Relaxed crystal structures

CsMnSe2 (I-4m2), relaxed in r2SCAN+rVV10:
{"group": "I-4m2", "cell": {"a": 3.98, "c": 14.992}, "sites": [["Cs", "2a", 0, 0, 0], ["Mn", "2c", 0, 0.5, 0.25], ["Se", "4e", 0, 0, 0.3455]]}

CdMnSe2 (I-42d), relaxed in r2SCAN+rVV10:
{"group": "I-42d", "cell": {"a": 5.967, "c": 11.857}, "sites": [["Cd", "4a", 0, 0, 0], ["Mn", "4b", 0, 0, 0.5], ["Se", "8d", 0.2685, 0.25, 0.125]]}

Bi2Mn2Se5 (P-3m1), relaxed in r2SCAN+rVV10:
{"group": "P-3m1", "cell": {"a": 4.003, "c": 16.121}, "sites": [["Mn", "2d", "1/3", "2/3", 0.0933], ["Bi", "2c", 0, 0, 0.3095], ["Se", "1a", 0, 0, 0], ["Se", "2d", "1/3", "2/3", 0.8176], ["Se", "2d", "1/3", "2/3", 0.4095]]}

Bi2Mn4Se7 (R3m), relaxed in r2SCAN+rVV10:
{"group": "R3m", "cell": {"a": 3.93, "c": 67.547}, "sites": [["Mn", "3a", 0, 0, 0.0227], ["Mn", "3a", 0, 0, 0.9775], ["Mn", "3a", 0, 0, 0.0681], ["Mn", "3a", 0, 0, 0.9322], ["Bi", "3a", 0, 0, 0.4537], ["Bi", "3a", 0, 0, 0.2132], ["Se", "3a", 0, 0, 0.6668], ["Se", "3a", 0, 0, 0.3786], ["Se", "3a", 0, 0, 0.2883], ["Se", "3a", 0, 0, 0.7562], ["Se", "3a", 0, 0, 0.5773], ["Se", "3a", 0, 0, 0.1448], ["Se", "3a", 0, 0, 0.8554]]}

Hg3Mn2Se5 (I-4m2), relaxed in r2SCAN+rVV10:
{"group": "I-4m2", "cell": {"a": 4.254, "c": 29.992}, "sites": [["Hg", "2a", 0, 0, 0], ["Hg", "4e", 0, 0, 0.6057], ["Mn", "4e", 0, 0, 0.2043], ["Se", "4f", 0, 0.5, 0.0528], ["Se", "4f", 0, 0.5, 0.659], ["Se", "2c", 0, 0.5, 0.25]]}

Mn2ZrSe4 (Cmmm), relaxed in r2SCAN+rVV10:
{"group": "Cmmm", "cell": {"a": 7.63, "b": 10.807, "c": 3.799}, "sites": [["Zr", "2a", 0, 0, 0], ["Mn", "4f", 0.25, 0.25, 0.5], ["Se", "4i", 0, 0.2503, 0], ["Se", "4h", 0.2503, 0, 0.5]]}

Mn2SnSe4 (Cmmm), relaxed in r2SCAN:
{"group": "Cmmm", "cell": {"a": 7.72, "b": 10.913, "c": 3.837}, "sites": [["Sn", "2a", 0, 0, 0], ["Mn", "4f", 0.25, 0.25, 0.5], ["Se", "4i", 0, 0.2469, 0], ["Se", "4h", 0.2475, 0, 0.5]]}

Mn2ZrSe4 (Cmmm), relaxed in r2SCAN:
{"group": "Cmmm", "cell": {"a": 7.691, "b": 10.885, "c": 3.818}, "sites": [["Zr", "2a", 0, 0, 0], ["Mn", "4f", 0.25, 0.25, 0.5], ["Se", "4i", 0, 0.2489, 0], ["Se", "4h", 0.2477, 0, 0.5]]}

Mn2SnSe4 (Cmmm), relaxed in r2SCAN+rVV10:
{"group": "Cmmm", "cell": {"a": 7.652, "b": 10.841, "c": 3.818}, "sites": [["Sn", "2a", 0, 0, 0], ["Mn", "4f", 0.25, 0.25, 0.5], ["Se", "4i", 0, 0.2483, 0], ["Se", "4h", 0.2501, 0, 0.5]]}
